Relaxed structures from a DFT study of In on Si's site at the extrinsic stacking fault on (111) in Si (Fd-3m)

They can include metastable forms, forms that only their symmetry keeps from distorting, and reference structures, such as a clean host or a free molecule. Many lattices were held, and may come from another functional. Learned potentials proposed many of the starting structures, and made any amorphous part.

A periodic cell with the fault and a point defect at one site (1 In and 239 Si atoms, charge -1), relaxed in r2SCAN:
240
Lattice="11.54 -6.6626 0 0 13.3252 0 0 0 31.4439" pbc="T T T"
Si 5.769 -3.331 2.339
Si 9.616 -3.333 2.338
Si -0.001 0 2.339
Si 3.844 0 2.338
Si 7.692 0 2.338
Si 1.922 3.33 2.338
Si 5.769 3.331 2.339
Si 9.617 3.333 2.338
Si -0.001 6.663 2.339
Si 3.846 6.663 2.338
Si 7.694 6.663 2.338
Si 1.921 9.995 2.338
Si 7.693 -4.442 3.124
Si 1.922 -1.11 3.126
Si 5.768 -1.109 3.121
Si 9.616 -1.112 3.121
Si -0.001 2.221 3.126
Si 3.845 2.221 3.124
Si 7.694 2.222 3.121
Si 1.923 5.551 3.121
Si 5.771 5.553 3.121
Si 9.617 5.553 3.126
Si -0.001 8.884 3.124
Si 3.845 8.884 3.121
Si 7.693 -4.442 5.478
Si 1.922 -1.11 5.48
Si 5.767 -1.109 5.474
Si 9.616 -1.113 5.474
Si -0.001 2.22 5.48
Si 3.845 2.22 5.478
Si 7.695 2.222 5.474
Si 1.923 5.55 5.474
Si 5.771 5.553 5.474
Si 9.617 5.552 5.48
Si -0.001 8.884 5.479
Si 3.844 8.884 5.474
Si 9.617 -5.553 6.268
Si 3.846 -2.221 6.263
Si 7.689 -2.219 6.257
Si 1.922 1.11 6.268
Si 5.772 1.113 6.257
Si 9.616 1.107 6.258
Si -0.001 4.442 6.262
Si 3.849 4.443 6.257
Si 7.692 4.442 6.262
Si 1.922 7.769 6.257
Si 5.766 7.775 6.257
Si -0.001 11.105 6.268
Si 9.618 -5.554 8.623
Si 3.846 -2.222 8.617
Si 7.688 -2.219 8.61
Si 1.921 1.109 8.623
Si 5.774 1.113 8.61
Si 9.616 1.104 8.61
Si -0.001 4.442 8.617
Si 3.851 4.444 8.61
Si 7.692 4.441 8.617
Si 1.922 7.767 8.61
Si 5.765 7.776 8.61
Si -0.001 11.106 8.623
Si 5.769 -3.331 9.404
Si 9.608 -3.327 9.392
Si 0 0 9.426
Si 3.854 0.004 9.392
Si 7.693 0 9.401
Si 1.931 3.336 9.392
Si 5.77 3.331 9.403
Si 9.616 3.322 9.393
Si -0.001 6.662 9.404
Si 3.846 6.662 9.401
Si 7.685 6.666 9.393
Si 1.923 9.984 9.393
Si 9.612 -3.323 11.74
Si 3.856 -0.001 11.74
Si 1.928 3.339 11.74
Si 9.611 3.322 11.74
Si 7.684 6.662 11.74
Si 1.928 9.985 11.74
Si 5.773 -3.334 11.759
Si 0 -0.001 11.784
Si 7.693 -0.001 11.755
Si 5.767 3.329 11.759
Si 0 6.665 11.759
Si 3.847 6.662 11.755
Si 7.698 -4.445 12.542
Si 1.949 -1.126 12.519
Si 5.774 -1.112 12.548
Si 9.615 -1.107 12.548
Si 3.841 2.217 12.542
Si 7.691 2.217 12.548
Si 0 2.251 12.519
Si 9.591 5.537 12.519
Si 1.925 5.555 12.548
Si 5.766 5.551 12.548
Si 0 8.889 12.542
Si 3.849 8.88 12.548
Si 7.704 -4.448 14.919
Si 2.057 -1.188 14.862
Si 5.802 -1.115 14.925
Si 9.606 -1.082 14.926
Si 3.836 2.214 14.919
Si 7.673 2.196 14.925
Si 0 2.374 14.862
Si 5.739 5.546 14.925
Si 9.484 5.475 14.862
Si 1.936 5.582 14.925
Si 0 8.895 14.919
Si 3.867 8.859 14.926
Si 5.779 -3.337 15.701
Si 9.611 -3.291 15.694
In 0.001 0 15.7
Si 3.885 -0.016 15.694
Si 7.694 0 15.71
Si 5.761 3.325 15.701
Si 9.584 3.305 15.694
Si 1.929 3.372 15.694
Si 7.656 6.646 15.694
Si 0.001 6.672 15.701
Si 3.847 6.662 15.71
Si 1.956 9.968 15.695
Si 5.775 -3.334 18.057
Si 9.623 -3.338 18.054
Si 3.84 -0.002 18.054
Si 7.695 0 18.062
Si 1.919 3.325 18.054
Si 5.767 3.329 18.057
Si 9.62 3.339 18.054
Si 0.001 6.667 18.057
Si 3.848 6.662 18.062
Si 7.703 6.661 18.054
Si 1.922 10.001 18.054
Si 0.001 0 18.21
Si 3.85 -2.222 18.844
Si 7.701 -2.224 18.844
Si 5.765 1.106 18.843
Si 9.617 1.117 18.844
Si 0.001 4.443 18.844
Si 3.841 4.439 18.844
Si 7.693 4.441 18.844
Si 1.926 7.78 18.843
Si 5.777 7.768 18.844
Si 9.61 -5.548 18.887
Si 1.932 1.114 18.887
Si 0.001 11.095 18.887
Si 9.599 -5.541 21.25
Si 3.846 -2.22 21.221
Si 7.694 -2.221 21.22
Si 1.943 1.121 21.25
Si 5.772 1.111 21.22
Si 9.618 1.11 21.22
Si 0.001 4.44 21.221
Si 3.848 4.442 21.22
Si 7.696 4.443 21.221
Si 1.925 7.773 21.22
Si 5.771 7.773 21.22
Si 0.001 11.083 21.25
Si 5.771 -3.33 22.009
Si 9.616 -3.323 22.024
Si 0.002 0 22.004
Si 3.857 -0.002 22.024
Si 7.695 0 22.008
Si 1.927 3.34 22.024
Si 5.773 3.332 22.009
Si 9.612 3.325 22.024
Si 0.002 6.662 22.009
Si 3.848 6.663 22.008
Si 7.687 6.66 22.024
Si 1.931 9.988 22.024
Si 5.772 -3.331 24.363
Si 9.618 -3.324 24.373
Si 0.001 0 24.357
Si 3.853 -0.003 24.373
Si 7.695 0 24.363
Si 1.924 3.338 24.373
Si 5.771 3.331 24.363
Si 9.612 3.329 24.373
Si 0.001 6.664 24.363
Si 3.848 6.663 24.363
Si 7.689 6.659 24.373
Si 1.931 9.991 24.373
Si 7.695 -4.441 25.149
Si 1.924 -1.11 25.149
Si 0.001 2.22 25.149
Si 3.848 2.221 25.149
Si 9.619 5.553 25.149
Si 0.002 8.884 25.149
Si 5.776 -1.112 25.154
Si 9.618 -1.105 25.154
Si 7.691 2.219 25.154
Si 1.925 5.557 25.154
Si 5.767 5.55 25.154
Si 3.852 8.882 25.154
Si 7.694 -4.441 27.504
Si 1.924 -1.11 27.502
Si 5.773 -1.112 27.507
Si 9.617 -1.107 27.507
Si 0.001 2.222 27.502
Si 3.847 2.221 27.504
Si 7.691 2.22 27.507
Si 1.924 5.556 27.507
Si 5.768 5.551 27.507
Si 9.617 5.553 27.502
Si 0.001 8.884 27.504
Si 3.85 8.883 27.507
Si 9.618 -5.552 28.288
Si 3.848 -2.22 28.289
Si 7.696 -2.221 28.291
Si 1.924 1.111 28.288
Si 5.769 1.11 28.291
Si 9.617 1.113 28.291
Si 0.001 4.443 28.289
Si 3.846 4.442 28.291
Si 7.694 4.442 28.289
Si 1.924 7.776 28.291
Si 5.772 7.772 28.291
Si 0.001 11.105 28.288
Si 9.617 -5.552 30.642
Si 3.847 -2.22 30.643
Si 7.694 -2.221 30.644
Si 1.923 1.111 30.642
Si 5.769 1.11 30.645
Si 9.616 1.112 30.645
Si 0 4.442 30.643
Si 3.845 4.442 30.645
Si 7.693 4.442 30.643
Si 1.923 7.775 30.645
Si 5.771 7.773 30.644
Si 0 11.105 30.642
Si 5.77 -3.331 31.429
Si 9.618 -3.332 31.429
Si 0 0.001 31.429
Si 3.845 0 31.429
Si 7.693 0.001 31.428
Si 1.923 3.331 31.429
Si 5.77 3.332 31.429
Si 9.617 3.333 31.429
Si 0 6.663 31.429
Si 3.847 6.663 31.428
Si 7.695 6.663 31.429
Si 1.923 9.996 31.429

A periodic cell with the fault and a point defect at one site (1 In and 239 Si atoms, charge -1), relaxed in r2SCAN:
240
Lattice="11.54 -6.6626 0 0 13.3252 0 0 0 31.4439" pbc="T T T"
Si 9.616 -3.331 2.338
Si 0.003 0.001 2.333
Si 3.847 0 2.339
Si 7.69 0.001 2.333
Si 1.924 3.331 2.339
Si 5.77 3.331 2.339
Si 9.618 3.331 2.338
Si -0.001 6.663 2.338
Si 3.847 6.659 2.333
Si 7.694 6.663 2.338
Si 1.924 9.992 2.338
Si 5.77 9.993 2.338
Si 7.694 -4.442 3.125
Si 1.923 -1.111 3.122
Si 5.771 -1.111 3.122
Si 9.612 -1.108 3.117
Si 0 2.221 3.122
Si 3.847 2.221 3.126
Si 7.694 2.221 3.122
Si 1.923 5.552 3.122
Si 5.771 5.552 3.122
Si 9.622 5.555 3.117
Si 0 8.883 3.125
Si 3.847 8.878 3.117
Si 7.693 -4.442 5.481
Si 5.769 -1.112 5.476
Si 9.608 -1.106 5.469
Si -0.001 2.221 5.476
Si 3.846 2.22 5.481
Si 7.694 2.221 5.476
Si 1.922 5.552 5.476
Si 5.771 5.552 5.476
Si 9.625 5.556 5.469
Si 0 8.883 5.481
Si 3.846 8.874 5.469
Si 1.923 12.213 5.476
Si 11.53 -2.216 6.246
Si 7.704 4.447 6.246
Si 3.847 11.092 6.247
Si 9.618 -5.552 6.266
Si 7.692 -2.221 6.266
Si 1.921 1.109 6.263
Si 5.772 1.109 6.264
Si 9.615 1.111 6.266
Si 3.847 4.443 6.263
Si 1.923 7.771 6.266
Si 5.77 7.771 6.266
Si 0.001 11.105 6.266
Si 9.619 -5.551 8.622
Si 7.69 -2.22 8.622
Si 11.525 -2.213 8.594
Si 1.923 1.11 8.617
Si 5.769 1.11 8.617
Si 9.614 1.111 8.622
Si 3.846 4.441 8.617
Si 7.707 4.45 8.594
Si 1.923 7.77 8.622
Si 5.77 7.77 8.622
Si 0.002 11.105 8.622
Si 3.846 11.087 8.594
Si 9.615 -3.329 9.404
Si 0.002 0.001 9.411
Si 3.846 -0.027 9.375
Si 7.691 0.001 9.411
Si 11.537 -0.001 9.404
Si 1.9 3.344 9.374
Si 5.793 3.344 9.374
Si 9.617 3.334 9.404
Si 3.846 6.659 9.411
Si 7.696 6.662 9.404
Si 1.925 9.991 9.404
Si 5.768 9.991 9.404
Si 3.846 -0.011 11.713
Si 1.913 3.336 11.713
Si 5.778 3.336 11.712
Si 5.768 -3.328 11.76
Si 9.62 -3.333 11.76
Si 0.004 0.002 11.768
Si 7.689 0.002 11.768
Si 9.612 3.33 11.76
Si 0.002 6.659 11.76
Si 3.846 6.657 11.768
Si 7.69 6.659 11.76
Si 1.924 9.997 11.76
Si 3.846 2.221 12.374
Si 7.693 -4.442 12.546
Si 9.615 -1.11 12.549
Si 9.618 5.553 12.549
Si -0.001 8.883 12.546
Si 3.846 8.881 12.549
Si 1.932 -1.108 12.552
Si 5.761 -1.108 12.552
Si 0.006 2.227 12.552
Si 7.686 2.227 12.552
Si 1.921 5.542 12.552
Si 5.772 5.542 12.552
Si 7.693 -4.442 14.923
Si 11.5 -4.423 14.932
Si 5.773 -1.155 14.932
Si 9.606 -1.105 14.926
In 3.846 2.221 14.903
Si 7.733 2.239 14.932
Si 1.887 5.577 14.932
Si 5.806 5.577 14.932
Si 9.627 5.558 14.926
Si 0 8.883 14.923
Si 3.846 8.871 14.926
Si 1.92 12.17 14.932
Si 9.585 -3.324 15.706
Si 0.012 0.007 15.703
Si 7.681 0.007 15.703
Si 11.517 0.022 15.705
Si 9.647 3.339 15.706
Si 3.846 6.648 15.703
Si 7.716 6.685 15.706
Si 1.914 9.962 15.706
Si 5.778 9.963 15.705
Si 3.846 -0.145 15.754
Si 1.798 3.403 15.754
Si 5.895 3.403 15.753
Si 9.615 -3.327 18.062
Si 0.002 0.001 18.058
Si 3.847 -0.036 18.078
Si 7.692 0.001 18.058
Si 11.535 0 18.062
Si 1.892 3.349 18.078
Si 5.801 3.349 18.078
Si 9.619 3.336 18.062
Si 3.847 6.661 18.058
Si 7.699 6.662 18.062
Si 1.927 9.989 18.062
Si 5.768 9.99 18.062
Si 9.618 -5.549 18.847
Si 7.69 -2.222 18.847
Si 1.927 1.112 18.836
Si 5.766 1.112 18.836
Si 9.616 1.114 18.847
Si 3.847 4.437 18.836
Si 1.921 7.769 18.847
Si 5.773 7.77 18.847
Si 0.004 11.103 18.847
Si 11.525 -2.212 18.88
Si 7.708 4.45 18.88
Si 3.847 11.087 18.88
Si 9.619 -5.549 21.222
Si 7.69 -2.22 21.222
Si 11.527 -2.213 21.243
Si 1.924 1.11 21.212
Si 5.77 1.111 21.212
Si 9.615 1.113 21.222
Si 3.847 4.441 21.212
Si 7.707 4.449 21.243
Si 1.922 7.769 21.222
Si 5.772 7.769 21.222
Si 0.004 11.105 21.222
Si 3.847 11.089 21.244
Si 9.61 -3.331 22.02
Si 0.003 0.002 22.009
Si 3.847 -0.003 22.005
Si 7.691 0.002 22.009
Si 11.537 0.006 22.02
Si 1.922 3.332 22.005
Si 5.773 3.333 22.006
Si 9.625 3.331 22.02
Si 3.847 6.659 22.009
Si 7.698 6.669 22.02
Si 1.92 9.987 22.02
Si 5.774 9.987 22.02
Si 5.774 -3.334 24.37
Si 9.614 -3.333 24.37
Si 0.002 0.001 24.362
Si 3.847 0.001 24.359
Si 7.693 0.001 24.362
Si 1.925 3.331 24.359
Si 5.77 3.331 24.359
Si 9.621 3.33 24.37
Si 0 6.666 24.37
Si 3.848 6.661 24.362
Si 7.695 6.666 24.37
Si 1.921 9.991 24.37
Si 1.925 -1.11 25.147
Si 5.77 -1.11 25.147
Si 9.616 -1.11 25.149
Si 0.001 2.222 25.147
Si 3.848 2.221 25.145
Si 7.694 2.222 25.147
Si 1.924 5.551 25.147
Si 5.771 5.551 25.147
Si 9.619 5.553 25.149
Si 3.848 8.882 25.149
Si 7.694 -4.442 25.16
Si 0.001 8.883 25.16
Si 7.694 -4.442 27.51
Si 1.925 -1.11 27.502
Si 5.77 -1.11 27.502
Si 9.617 -1.11 27.503
Si 0.001 2.221 27.501
Si 3.847 2.221 27.499
Si 7.694 2.221 27.502
Si 1.925 5.551 27.502
Si 5.771 5.551 27.502
Si 9.618 5.552 27.503
Si 0.001 8.883 27.51
Si 3.848 8.883 27.503
Si 9.619 -5.552 28.289
Si 3.848 -2.221 28.287
Si 7.694 -2.22 28.289
Si 1.925 1.111 28.286
Si 5.77 1.111 28.287
Si 9.616 1.111 28.289
Si 0.001 4.442 28.287
Si 3.848 4.441 28.287
Si 7.695 4.442 28.287
Si 1.925 7.772 28.289
Si 5.77 7.772 28.289
Si 0.002 11.105 28.289
Si 9.618 -5.552 30.642
Si 3.847 -2.221 30.642
Si 7.693 -2.22 30.642
Si 1.925 1.111 30.64
Si 5.769 1.111 30.64
Si 9.617 1.11 30.642
Si 0.001 4.442 30.642
Si 3.847 4.44 30.64
Si 7.694 4.441 30.642
Si 1.924 7.772 30.642
Si 5.77 7.772 30.642
Si 0.001 11.105 30.642
Si 5.771 -3.332 31.428
Si 9.617 -3.331 31.427
Si 0.003 0.001 31.425
Si 3.848 0 31.428
Si 7.692 0.001 31.425
Si 1.924 3.331 31.428
Si 5.771 3.331 31.428
Si 9.618 3.331 31.427
Si 0.001 6.663 31.428
Si 3.848 6.66 31.425
Si 7.695 6.663 31.427
Si 1.924 9.993 31.427

A periodic cell with the fault and a point defect at one site (1 In and 239 Si atoms, charge -1), relaxed in r2SCAN:
240
Lattice="11.54 -6.6626 0 0 13.3252 0 0 0 31.4439" pbc="T T T"
Si 9.616 -3.333 2.339
Si 0.004 0.001 2.331
Si 3.846 -0.001 2.34
Si 7.688 0.001 2.331
Si 1.924 3.329 2.34
Si 5.769 3.329 2.34
Si 9.616 3.33 2.339
Si -0.001 6.661 2.339
Si 3.846 6.656 2.331
Si 7.693 6.661 2.339
Si 1.923 9.992 2.339
Si 5.769 9.992 2.339
Si 1.923 -1.111 3.124
Si 5.77 -1.111 3.124
Si 9.61 -1.108 3.114
Si 0 2.219 3.124
Si 3.847 2.219 3.13
Si 7.693 2.219 3.124
Si 1.924 5.55 3.124
Si 5.769 5.55 3.123
Si 9.623 5.555 3.114
Si 0 8.882 3.125
Si 3.847 8.874 3.114
Si 7.693 8.882 3.125
Si 1.925 -1.111 5.478
Si 5.767 -1.111 5.478
Si 9.605 -1.105 5.464
Si 0.001 2.221 5.478
Si 3.846 2.22 5.486
Si 7.691 2.221 5.478
Si 1.922 5.549 5.478
Si 5.77 5.549 5.478
Si 9.627 5.557 5.464
Si -0.001 8.882 5.48
Si 3.846 8.869 5.465
Si 7.693 8.882 5.48
Si 11.524 -2.213 6.241
Si 7.708 4.45 6.241
Si 3.846 11.085 6.241
Si 9.619 -5.551 6.264
Si 7.69 -2.221 6.264
Si 1.923 1.109 6.274
Si 5.77 1.109 6.274
Si 9.614 1.111 6.264
Si 3.846 4.441 6.274
Si 1.922 7.768 6.264
Si 5.77 7.769 6.264
Si 0.003 11.104 6.264
Si 9.618 -5.551 8.62
Si 7.69 -2.221 8.62
Si 11.524 -2.213 8.586
Si 1.926 1.112 8.631
Si 5.766 1.112 8.631
Si 9.614 1.112 8.62
Si 3.846 4.437 8.631
Si 7.708 4.45 8.586
Si 1.921 7.769 8.62
Si 5.77 7.77 8.62
Si 0.002 11.104 8.62
Si 3.846 11.087 8.587
Si 9.614 -3.328 9.402
Si 0.001 0 9.408
Si 3.846 -0.037 9.383
Si 7.691 0 9.408
Si 11.535 -0.001 9.402
Si 1.891 3.349 9.383
Si 5.801 3.35 9.383
Si 9.618 3.334 9.402
Si 3.846 6.66 9.408
Si 7.697 6.662 9.402
Si 1.925 9.989 9.402
Si 5.767 9.99 9.402
Si 3.846 -0.148 11.709
Si 1.796 3.404 11.709
Si 5.896 3.404 11.709
Si 9.585 -3.324 11.76
Si 0.011 0.007 11.764
Si 7.681 0.007 11.764
Si 11.518 0.022 11.76
Si 9.646 3.339 11.76
Si 3.846 6.648 11.764
Si 7.714 6.685 11.76
Si 1.914 9.963 11.76
Si 5.778 9.963 11.76
Si 7.693 -4.442 12.543
Si 11.5 -4.423 12.534
Si 5.773 -1.155 12.535
Si 9.607 -1.105 12.54
Si 7.733 2.239 12.535
Si 1.887 5.577 12.535
Si 5.806 5.577 12.534
Si 9.626 5.558 12.54
Si -0.001 8.884 12.543
Si 3.846 8.872 12.54
Si 1.919 12.17 12.534
In 3.846 2.22 12.555
Si 7.693 -4.442 14.92
Si 1.932 -1.108 14.914
Si 5.761 -1.108 14.914
Si 9.615 -1.11 14.917
Si 0.006 2.227 14.914
Si 7.686 2.227 14.914
Si 1.921 5.543 14.914
Si 5.772 5.543 14.914
Si 9.618 5.553 14.917
Si -0.001 8.884 14.92
Si 3.846 8.882 14.917
Si 3.847 2.221 15.085
Si 5.768 -3.328 15.705
Si 9.62 -3.332 15.705
Si 0.003 0.002 15.699
Si 3.846 -0.009 15.749
Si 7.689 0.002 15.699
Si 1.915 3.336 15.749
Si 5.777 3.335 15.75
Si 9.612 3.331 15.705
Si 0.002 6.66 15.705
Si 3.846 6.658 15.699
Si 7.69 6.659 15.705
Si 1.924 9.997 15.705
Si 9.616 -3.328 18.059
Si 0.003 0.002 18.054
Si 3.847 -0.025 18.086
Si 7.691 0.002 18.054
Si 11.537 0 18.06
Si 1.901 3.345 18.086
Si 5.793 3.345 18.087
Si 9.618 3.335 18.06
Si 3.847 6.66 18.054
Si 7.697 6.663 18.06
Si 1.926 9.992 18.059
Si 5.768 9.992 18.06
Si 9.619 -5.55 18.845
Si 7.691 -2.22 18.845
Si 1.924 1.111 18.849
Si 5.769 1.111 18.849
Si 9.615 1.113 18.845
Si 3.847 4.441 18.849
Si 1.922 7.771 18.845
Si 5.771 7.771 18.845
Si 0.003 11.105 18.845
Si 11.526 -2.212 18.871
Si 7.708 4.45 18.871
Si 3.847 11.088 18.871
Si 9.618 -5.55 21.22
Si 7.692 -2.22 21.22
Si 11.532 -2.216 21.237
Si 1.922 1.11 21.222
Si 5.772 1.11 21.222
Si 9.616 1.112 21.22
Si 3.847 4.444 21.222
Si 7.702 4.447 21.238
Si 1.923 7.772 21.22
Si 5.771 7.772 21.22
Si 0.002 11.105 21.22
Si 3.847 11.095 21.238
Si 5.774 -3.335 22.016
Si 9.612 -3.331 22.016
Si 0 0 22.012
Si 3.847 -0.001 22.01
Si 7.694 0 22.011
Si 11.539 0.005 22.016
Si 1.922 3.333 22.011
Si 5.772 3.333 22.011
Si 9.622 3.331 22.016
Si 3.847 6.663 22.011
Si 7.696 6.668 22.016
Si 1.921 9.99 22.016
Si 5.773 -3.333 24.367
Si 9.615 -3.333 24.367
Si 0 -0.001 24.364
Si 3.847 0 24.362
Si 7.695 -0.001 24.364
Si 1.924 3.331 24.362
Si 5.771 3.331 24.362
Si 9.62 3.33 24.367
Si 0 6.665 24.367
Si 3.847 6.663 24.364
Si 7.694 6.665 24.367
Si 1.922 9.992 24.368
Si 1.924 -1.11 25.148
Si 5.771 -1.11 25.148
Si 9.617 -1.11 25.15
Si 0 2.221 25.148
Si 3.847 2.221 25.146
Si 7.694 2.221 25.148
Si 1.924 5.552 25.148
Si 5.771 5.552 25.148
Si 9.617 5.552 25.15
Si 3.847 8.884 25.15
Si 7.694 -4.442 25.155
Si 0.001 8.883 25.155
Si 7.694 -4.443 27.507
Si 1.923 -1.111 27.502
Si 5.77 -1.111 27.502
Si 9.617 -1.112 27.503
Si 0 2.22 27.502
Si 3.847 2.22 27.499
Si 7.694 2.22 27.502
Si 1.924 5.551 27.502
Si 5.77 5.551 27.502
Si 9.617 5.551 27.504
Si 0 8.882 27.507
Si 3.847 8.883 27.504
Si 9.617 -5.553 28.289
Si 3.847 -2.221 28.289
Si 7.694 -2.221 28.289
Si 1.925 1.11 28.286
Si 5.77 1.11 28.286
Si 9.617 1.11 28.289
Si 0.001 4.441 28.289
Si 3.847 4.44 28.286
Si 7.693 4.441 28.289
Si 1.924 7.772 28.289
Si 5.77 7.772 28.289
Si 0 11.104 28.289
Si 9.617 -5.554 30.642
Si 3.847 -2.222 30.643
Si 7.693 -2.222 30.642
Si 1.925 1.11 30.64
Si 5.768 1.11 30.639
Si 9.617 1.109 30.642
Si 0.001 4.44 30.643
Si 3.847 4.438 30.64
Si 7.693 4.44 30.643
Si 1.924 7.771 30.642
Si 5.77 7.771 30.642
Si 0 11.103 30.642
Si 5.771 -3.333 31.428
Si 9.617 -3.333 31.428
Si 0.003 0 31.423
Si 3.847 -0.001 31.429
Si 7.691 0 31.423
Si 1.924 3.33 31.429
Si 5.77 3.329 31.429
Si 9.617 3.33 31.428
Si 0 6.661 31.428
Si 3.847 6.658 31.423
Si 7.693 6.661 31.428
Si 1.923 9.993 31.428
